Relaxed structures from a DFT study of gaseous CrI2; name: chromium diiodide

They can include metastable forms and fragments. An ion may have rearranged or come apart. Learned potentials proposed many of the starting structures.

The neutral form of CrI2 (1 Cr and 2 I atoms, quintet), relaxed in ωB97X-D3(BJ):
3
pbc="F F F"
Cr 0.204 0.414 0.17
I -2.113 0.293 1.113
I 1.909 -0.707 -1.282

The cation of CrI2 (1 Cr and 2 I atoms, charge +1, sextet), relaxed in ωB97X-D3(BJ):
3
pbc="F F F"
Cr 0.176 1.342 0.222
I 0.665 -0.979 1.155
I -0.841 -0.363 -1.377

The anion of CrI2 (1 Cr and 2 I atoms, charge -1, sextet), relaxed in ωB97X-D3(BJ):
3
pbc="F F F"
Cr -0.002 -0.001 -0.002
I 0.447 2.053 -1.586
I -0.445 -2.051 1.588
